Relaxed structures from a DFT study of Ni(tmeda)Cl2 adsorbed on Ni(111)

They can include metastable forms and reference structures, such as a clean host or a free molecule. Learned potentials proposed many of the starting structures, and made any amorphous part.

A slab (C6Cl2H16N2Ni101, net moment 65 μB), relaxed in rev-vdW-DF2 with the first 50 atoms held:
127
Lattice="12.3637 0 0 -6.1818 10.7072 0 0 0 25" pbc="T T F"
Ni 0 0 6
Ni 2.473 0 6
Ni 4.946 0 6
Ni 7.418 0 6
Ni 9.891 0 6
Ni -1.236 2.141 6
Ni 1.236 2.141 6
Ni 3.709 2.141 6
Ni 6.182 2.141 6
Ni 8.655 2.141 6
Ni -2.473 4.283 6
Ni 0 4.283 6
Ni 2.473 4.283 6
Ni 4.946 4.283 6
Ni 7.418 4.283 6
Ni -3.709 6.424 6
Ni -1.236 6.424 6
Ni 1.236 6.424 6
Ni 3.709 6.424 6
Ni 6.182 6.424 6
Ni -4.946 8.566 6
Ni -2.473 8.566 6
Ni 0 8.566 6
Ni 2.473 8.566 6
Ni 4.946 8.566 6
Ni 0 1.428 8.019
Ni 2.473 1.428 8.019
Ni 4.946 1.428 8.019
Ni 7.418 1.428 8.019
Ni 9.891 1.428 8.019
Ni -1.236 3.569 8.019
Ni 1.236 3.569 8.019
Ni 3.709 3.569 8.019
Ni 6.182 3.569 8.019
Ni 8.655 3.569 8.019
Ni -2.473 5.71 8.019
Ni 0 5.71 8.019
Ni 2.473 5.71 8.019
Ni 4.946 5.71 8.019
Ni 7.418 5.71 8.019
Ni -3.709 7.852 8.019
Ni -1.236 7.852 8.019
Ni 1.236 7.852 8.019
Ni 3.709 7.852 8.019
Ni 6.182 7.852 8.019
Ni -4.946 9.993 8.019
Ni -2.473 9.993 8.019
Ni 0 9.993 8.019
Ni 2.473 9.993 8.019
Ni 4.946 9.993 8.019
Ni 1.234 0.712 10.026
Ni 3.711 0.711 10.028
Ni 6.183 0.715 10.032
Ni 8.655 0.714 10.021
Ni 11.126 0.715 10.017
Ni 0.001 2.866 10.041
Ni 2.474 2.854 10.029
Ni 4.95 2.851 10.03
Ni 7.42 2.855 10.024
Ni 9.887 2.869 10.039
Ni -1.243 4.994 10.044
Ni 1.227 4.991 10.045
Ni 3.712 4.996 10.03
Ni 6.188 4.995 10.026
Ni -0.01 7.137 10.042
Ni 2.47 7.138 10.024
Ni 4.945 7.139 10.024
Ni 7.424 7.138 10.034
Ni -3.709 9.273 10.04
Ni 1.235 9.283 10.03
Ni 3.71 9.278 10.022
Ni 8.659 5.004 10.072
Ni -2.469 7.136 10.054
Ni -1.25 9.273 10.056
Ni 6.195 9.269 10.052
Ni 2.468 0.04 12.014
Ni 4.953 0.022 12.031
Ni 7.42 0.005 12.033
Ni 12.349 0.012 12.022
Ni 1.242 2.138 12.025
Ni 3.706 2.145 12.027
Ni 8.654 2.116 12.028
Ni 11.124 2.106 12.001
Ni 2.481 4.28 12.022
Ni 4.933 4.28 12.023
Ni 7.386 4.269 12.05
Ni 1.273 6.444 12.016
Ni 3.703 6.428 12.028
Ni 6.137 6.411 12.004
Ni 0.025 8.586 12.026
Ni 2.475 8.573 12.03
Ni 4.919 8.568 12.027
Ni 3.702 10.7 12.012
Ni 6.161 2.133 12.057
Ni 9.861 4.247 12.106
Ni 0.027 4.261 12.092
Ni -1.198 6.438 12.065
Ni 8.612 6.396 12.061
Ni -2.431 8.609 12.078
Ni 7.363 8.599 12.08
Cl -3.706 7.885 13.832
Ni 7.435 2.808 13.928
Cl -1.235 5 13.893
H 10.103 0.998 14.437
H 4.729 4.56 14.401
H 1.888 10.549 14.597
H 6.729 5.728 14.671
H 4.493 2.94 15.108
H 10.337 2.58 15.226
C 9.868 1.593 15.332
C 4.941 3.928 15.279
C 7.787 0.397 15.503
H 6.692 0.465 15.526
N 8.402 1.744 15.45
N 6.402 3.798 15.452
H 8.087 5.099 15.622
C 6.991 5.151 15.568
H 10.274 1.079 16.226
H 4.485 4.399 16.173
H 1.964 10.554 16.395
H 6.599 5.667 16.467
H 5.973 2.147 16.669
C 8.102 2.51 16.683
C 6.669 2.999 16.671
H 8.798 3.361 16.721
H 8.291 1.889 17.581
H 6.457 3.596 17.58

A slab (C6Cl2H16N2Ni101, net moment 64.7 μB), relaxed in rev-vdW-DF2 with the first 50 atoms held:
127
Lattice="12.3637 0 0 -6.1818 10.7072 0 0 0 25" pbc="T T F"
Ni 0 0 6
Ni 2.473 0 6
Ni 4.946 0 6
Ni 7.418 0 6
Ni 9.891 0 6
Ni -1.236 2.141 6
Ni 1.236 2.141 6
Ni 3.709 2.141 6
Ni 6.182 2.141 6
Ni 8.655 2.141 6
Ni -2.473 4.283 6
Ni 0 4.283 6
Ni 2.473 4.283 6
Ni 4.946 4.283 6
Ni 7.418 4.283 6
Ni -3.709 6.424 6
Ni -1.236 6.424 6
Ni 1.236 6.424 6
Ni 3.709 6.424 6
Ni 6.182 6.424 6
Ni -4.946 8.566 6
Ni -2.473 8.566 6
Ni 0 8.566 6
Ni 2.473 8.566 6
Ni 4.946 8.566 6
Ni 0 1.428 8.019
Ni 2.473 1.428 8.019
Ni 4.946 1.428 8.019
Ni 7.418 1.428 8.019
Ni 9.891 1.428 8.019
Ni -1.236 3.569 8.019
Ni 1.236 3.569 8.019
Ni 3.709 3.569 8.019
Ni 6.182 3.569 8.019
Ni 8.655 3.569 8.019
Ni -2.473 5.71 8.019
Ni 0 5.71 8.019
Ni 2.473 5.71 8.019
Ni 4.946 5.71 8.019
Ni 7.418 5.71 8.019
Ni -3.709 7.852 8.019
Ni -1.236 7.852 8.019
Ni 1.236 7.852 8.019
Ni 3.709 7.852 8.019
Ni 6.182 7.852 8.019
Ni -4.946 9.993 8.019
Ni -2.473 9.993 8.019
Ni 0 9.993 8.019
Ni 2.473 9.993 8.019
Ni 4.946 9.993 8.019
Ni 1.239 0.714 10.028
Ni 3.709 0.714 10.026
Ni 8.651 0.712 10.03
Ni 11.126 0.713 10.029
Ni 0.002 2.854 10.027
Ni 4.948 2.859 10.038
Ni 7.412 2.86 10.047
Ni 9.89 2.855 10.027
Ni -1.238 4.999 10.019
Ni 1.242 5 10.037
Ni 8.638 4.983 10.046
Ni -2.471 7.14 10.017
Ni 0.017 7.132 10.048
Ni 2.477 7.133 10.037
Ni 7.42 7.137 10.024
Ni -3.708 9.279 10.026
Ni -1.241 9.276 10.032
Ni 1.233 9.28 10.024
Ni 3.713 9.276 10.027
Ni 6.184 9.278 10.022
Ni 6.179 0.729 10.056
Ni 2.472 2.873 10.052
Ni 3.719 4.992 10.061
Ni 6.183 5.003 10.052
Ni 4.939 7.125 10.062
Ni -0.007 0.011 12.022
Ni 9.893 0.006 12.034
Ni 1.216 2.123 12.029
Ni 3.681 2.105 12.011
Ni 8.684 2.124 12.015
Ni 11.125 2.136 12.035
Ni -2.461 4.281 12.018
Ni -0.036 4.264 12.01
Ni 4.936 4.297 12.05
Ni -3.673 6.424 12.018
Ni -1.249 6.428 12.004
Ni -4.948 8.609 12.031
Ni -2.491 8.566 12.044
Ni -0.017 8.582 12.022
Ni 2.468 8.606 12.01
Ni 4.949 8.598 12.02
Ni -3.716 10.706 12.031
Ni -1.253 10.686 12.033
Ni 1.238 10.696 12.028
Ni 6.179 2.083 12.085
Ni 2.449 4.23 12.075
Ni 7.465 4.309 12.095
Ni 1.187 6.456 12.075
Ni 3.741 6.467 12.069
Ni 6.224 6.485 12.075
Cl 2.456 5.698 13.832
Cl 6.152 3.545 13.853
Ni 7.673 7.278 13.934
H -1.524 6.498 14.389
H 4.601 8.125 14.466
H 6.127 9.906 14.606
H 9.3 4.755 14.699
H -1.834 8.137 15.019
C -1.924 7.066 15.244
H 4.925 6.565 15.264
N -3.343 6.708 15.448
C 5.031 7.653 15.363
N 6.461 8.008 15.468
C 6.584 9.484 15.512
H -4.726 9.789 15.526
C 8.922 5.24 15.611
H 7.879 4.93 15.746
H -1.331 6.818 16.146
H 4.477 8.005 16.256
H 6.067 9.884 16.407
H 9.524 4.911 16.48
H -3.458 8.437 16.626
C -3.836 7.405 16.661
C 7.014 7.399 16.7
H 6.636 6.367 16.758
H -3.422 6.933 17.573
H 6.648 7.936 17.597

A slab (C6Cl2H16N2Ni101, net moment 64.7 μB), relaxed in rev-vdW-DF2 with the first 50 atoms held:
127
Lattice="12.3637 0 0 -6.1818 10.7072 0 0 0 25" pbc="T T F"
Ni 0 0 6
Ni 2.473 0 6
Ni 4.946 0 6
Ni 7.418 0 6
Ni 9.891 0 6
Ni -1.236 2.141 6
Ni 1.236 2.141 6
Ni 3.709 2.141 6
Ni 6.182 2.141 6
Ni 8.655 2.141 6
Ni -2.473 4.283 6
Ni 0 4.283 6
Ni 2.473 4.283 6
Ni 4.946 4.283 6
Ni 7.418 4.283 6
Ni -3.709 6.424 6
Ni -1.236 6.424 6
Ni 1.236 6.424 6
Ni 3.709 6.424 6
Ni 6.182 6.424 6
Ni -4.946 8.566 6
Ni -2.473 8.566 6
Ni 0 8.566 6
Ni 2.473 8.566 6
Ni 4.946 8.566 6
Ni 0 1.428 8.019
Ni 2.473 1.428 8.019
Ni 4.946 1.428 8.019
Ni 7.418 1.428 8.019
Ni 9.891 1.428 8.019
Ni -1.236 3.569 8.019
Ni 1.236 3.569 8.019
Ni 3.709 3.569 8.019
Ni 6.182 3.569 8.019
Ni 8.655 3.569 8.019
Ni -2.473 5.71 8.019
Ni 0 5.71 8.019
Ni 2.473 5.71 8.019
Ni 4.946 5.71 8.019
Ni 7.418 5.71 8.019
Ni -3.709 7.852 8.019
Ni -1.236 7.852 8.019
Ni 1.236 7.852 8.019
Ni 3.709 7.852 8.019
Ni 6.182 7.852 8.019
Ni -4.946 9.993 8.019
Ni -2.473 9.993 8.019
Ni 0 9.993 8.019
Ni 2.473 9.993 8.019
Ni 4.946 9.993 8.019
Ni 1.239 0.711 10.026
Ni 6.181 0.709 10.024
Ni 8.653 0.714 10.029
Ni 11.128 0.712 10.028
Ni 0.002 2.857 10.026
Ni 2.478 2.857 10.04
Ni 4.94 2.857 10.037
Ni 7.417 2.858 10.023
Ni 9.892 2.861 10.032
Ni -1.239 4.995 10.036
Ni 8.654 4.998 10.024
Ni -2.47 7.138 10.021
Ni -0.003 7.135 10.029
Ni 2.475 7.136 10.039
Ni 4.948 7.135 10.043
Ni 7.418 7.135 10.02
Ni -3.708 9.281 10.019
Ni -1.234 9.28 10.023
Ni 3.709 9.271 10.042
Ni 3.71 0.73 10.055
Ni 1.249 4.986 10.055
Ni 3.709 5.005 10.064
Ni 6.168 4.985 10.052
Ni 1.251 9.267 10.055
Ni 6.167 9.269 10.051
Ni 0.004 0.011 12.029
Ni 7.407 0.007 12.028
Ni 9.89 0.034 12.01
Ni 1.201 2.122 12.014
Ni 6.208 2.115 12.002
Ni 8.656 2.141 12.021
Ni 11.123 2.145 12.022
Ni -0.033 4.279 12.032
Ni 7.429 4.266 12.039
Ni -3.698 6.444 12.03
Ni -1.254 6.426 12.037
Ni 1.185 6.422 12.014
Ni 6.233 6.415 12.02
Ni -4.925 8.572 12.009
Ni -2.473 8.567 12.017
Ni -0.026 8.567 12.029
Ni -3.716 10.692 12.026
Ni -1.234 10.688 12.029
Ni 3.705 2.084 12.085
Ni 2.412 4.293 12.079
Ni 4.994 4.289 12.077
Ni 9.89 4.28 12.069
Ni 3.707 6.414 12.054
Ni 2.423 8.596 12.085
Ni 4.993 8.597 12.086
Cl 3.708 3.569 13.839
Cl 3.723 7.847 13.846
Ni 8.592 5.049 13.931
H 9.042 1.851 14.418
H -4.312 8.229 14.428
H 6.83 2.574 14.628
H -2.083 7.535 14.648
H 6.709 7.292 15.135
H 10.389 2.753 15.154
C 9.35 2.431 15.302
C 7.739 7.637 15.301
N 8.473 3.612 15.448
C 7.067 3.153 15.532
N -3.722 6.477 15.456
H 6.378 4.006 15.57
H -1.624 6.125 15.623
C -2.327 6.965 15.556
H 9.279 1.783 16.198
H -4.587 8.278 16.204
H 6.923 2.515 16.426
H -2.213 7.617 16.444
C 8.861 4.346 16.676
H -2.404 4.406 16.692
H 7.157 5.672 16.697
C 8.255 5.733 16.68
H 8.547 3.785 17.578
H 8.568 6.29 17.585

A slab (C6Cl2H16N2Ni101, net moment 65.2 μB), relaxed in rev-vdW-DF2 with the first 50 atoms held:
127
Lattice="12.3637 0 0 -6.1818 10.7072 0 0 0 25" pbc="T T F"
Ni 0 0 6
Ni 2.473 0 6
Ni 4.946 0 6
Ni 7.418 0 6
Ni 9.891 0 6
Ni -1.236 2.141 6
Ni 1.236 2.141 6
Ni 3.709 2.141 6
Ni 6.182 2.141 6
Ni 8.655 2.141 6
Ni -2.473 4.283 6
Ni 0 4.283 6
Ni 2.473 4.283 6
Ni 4.946 4.283 6
Ni 7.418 4.283 6
Ni -3.709 6.424 6
Ni -1.236 6.424 6
Ni 1.236 6.424 6
Ni 3.709 6.424 6
Ni 6.182 6.424 6
Ni -4.946 8.566 6
Ni -2.473 8.566 6
Ni 0 8.566 6
Ni 2.473 8.566 6
Ni 4.946 8.566 6
Ni 0 1.428 8.019
Ni 2.473 1.428 8.019
Ni 4.946 1.428 8.019
Ni 7.418 1.428 8.019
Ni 9.891 1.428 8.019
Ni -1.236 3.569 8.019
Ni 1.236 3.569 8.019
Ni 3.709 3.569 8.019
Ni 6.182 3.569 8.019
Ni 8.655 3.569 8.019
Ni -2.473 5.71 8.019
Ni 0 5.71 8.019
Ni 2.473 5.71 8.019
Ni 4.946 5.71 8.019
Ni 7.418 5.71 8.019
Ni -3.709 7.852 8.019
Ni -1.236 7.852 8.019
Ni 1.236 7.852 8.019
Ni 3.709 7.852 8.019
Ni 6.182 7.852 8.019
Ni -4.946 9.993 8.019
Ni -2.473 9.993 8.019
Ni 0 9.993 8.019
Ni 2.473 9.993 8.019
Ni 4.946 9.993 8.019
Ni 1.239 0.716 10.03
Ni 3.712 0.713 10.031
Ni 6.189 0.706 10.04
Ni 11.123 0.709 10.038
Ni 9.885 2.849 10.041
Ni -0.001 2.852 10.03
Ni 2.474 2.856 10.027
Ni 4.947 2.854 10.022
Ni -1.233 4.992 10.029
Ni 1.239 4.998 10.029
Ni 3.707 4.999 10.026
Ni 6.183 4.994 10.026
Ni 8.658 4.996 10.029
Ni -2.472 7.137 10.028
Ni 0.003 7.139 10.026
Ni 4.944 7.14 10.029
Ni 7.419 7.138 10.033
Ni 2.474 7.151 10.045
Ni -3.71 9.282 10.029
Ni -1.234 9.28 10.026
Ni 6.18 9.279 10.032
Ni 8.651 0.708 10.052
Ni 7.434 2.846 10.051
Ni 1.249 9.277 10.056
Ni 3.703 9.289 10.069
Ni 2.474 0.001 12.036
Ni 4.924 0.002 12.038
Ni 1.245 2.145 12.031
Ni 3.698 2.143 12.026
Ni 6.151 2.149 12.008
Ni -1.198 2.169 12.016
Ni -2.473 4.303 12.024
Ni 0.002 4.288 12.032
Ni 2.472 4.278 12.031
Ni 4.94 4.286 12.017
Ni 7.413 4.302 12.016
Ni -3.711 6.428 12.035
Ni -1.245 6.421 12.021
Ni 1.222 6.403 12.017
Ni 3.717 6.402 12.018
Ni 6.186 6.42 12.031
Ni -4.939 8.564 12.034
Ni -2.486 8.565 12.016
Ni -0.027 8.562 12.014
Ni 4.973 8.556 12.022
Ni -6.155 10.706 12.021
Ni 9.916 0 12.072
Ni 8.634 2.161 12.093
Ni 2.466 8.541 12.119
Ni 1.175 10.698 12.081
Cl 9.267 1.069 14.031
H 5.66 2.345 14.225
Cl 2.591 8.539 14.333
H -0.367 7.736 14.499
H -1.528 9.085 14.561
H 7.295 2.908 14.695
Ni 1.321 10.353 14.789
C 6.347 2.509 15.075
C -0.94 8.388 15.176
H 4.643 0.598 15.281
N 6.573 1.232 15.776
H 5.883 3.251 15.754
H -1.632 7.763 15.776
N -0.011 9.13 16.05
C 5.253 0.701 16.194
H 1.206 7.421 16.273
H 8.353 2.009 16.585
H 4.743 1.425 16.861
C 7.447 1.504 16.941
C 0.705 8.162 16.905
C -0.77 10.079 16.898
H -1.762 9.662 17.156
H 7.748 0.574 17.438
H 1.464 8.683 17.506
H -0.004 7.645 17.579
H 6.929 2.158 17.67
H -0.224 10.212 17.842
